Relaxed structures: I4/m Nb4N5(001) on Fm-3m Cu(100)

1 cell of Nb4N5(001) on 8 of Cu(100), with [010] along [001]; the film is strained by +4.0% and +4.0% in the plane and −1.9% along its normal. The learned potential PET-MAD placed the film on the substrate, for up to three pairs of terminations. DFT then relaxed up to 6 Å on each side of the interface, with the rest of the substrate held and the rest of the film rigid, and the same atoms of each slab alone.

The strained slab of I4/m Nb4N5(001) alone (30 N and 24 Nb atoms), relaxed in r2SCAN+rVV10:
54
Lattice="5.0479 5.0479 0 -5.0479 5.0479 0 0 0 24" pbc="T T F"
N -2.459 3.386 6.635
N -0.405 9.49 6.625
N 0.373 2.244 6.745
N -1.271 6.194 6.736
N 1.585 5.635 6.78
Nb -0.653 4.243 6.872
Nb -3.48 5.37 6.911
Nb 3.652 6.147 6.891
Nb 0.664 7.613 6.895
N -0.426 4.39 8.791
Nb 1.707 5.162 8.791
Nb -1.574 6.546 8.771
N 0.551 7.341 8.831
Nb 0.758 2.504 8.852
N 2.667 3.362 8.859
N -3.489 5.447 8.887
N 3.68 6.275 8.882
Nb -0.391 9.341 8.854
Nb -0.298 4.317 10.878
N 1.542 5.436 10.944
N -1.364 6.291 10.93
Nb 3.416 6.576 10.946
Nb 0.468 7.401 10.913
N 0.465 2.24 10.957
N -2.429 3.35 10.951
Nb -3.26 5.174 10.959
N -0.299 9.451 10.993
Nb 0.693 2.47 13.023
N 2.62 3.363 13.025
N -0.32 4.468 13.032
Nb 1.734 5.294 13.042
Nb -1.544 6.489 13.042
N 0.516 7.31 13.036
Nb -0.503 9.293 13.025
N -3.543 5.47 13.051
N 3.736 6.299 13.052
N 0.572 2.323 15.147
N -2.428 3.358 15.139
Nb -0.543 4.257 15.135
N 1.575 5.423 15.142
N -1.375 6.342 15.142
Nb 0.735 7.507 15.139
Nb -3.328 5.214 15.155
Nb 3.524 6.553 15.159
N -0.374 9.444 15.154
Nb 0.752 2.522 17.065
Nb 1.591 5.55 17.072
Nb -1.382 6.192 17.078
Nb -0.592 9.239 17.07
N -3.459 5.63 17.21
N 3.683 6.154 17.221
N 2.611 3.373 17.271
N -0.273 4.419 17.305
N 0.456 7.344 17.305
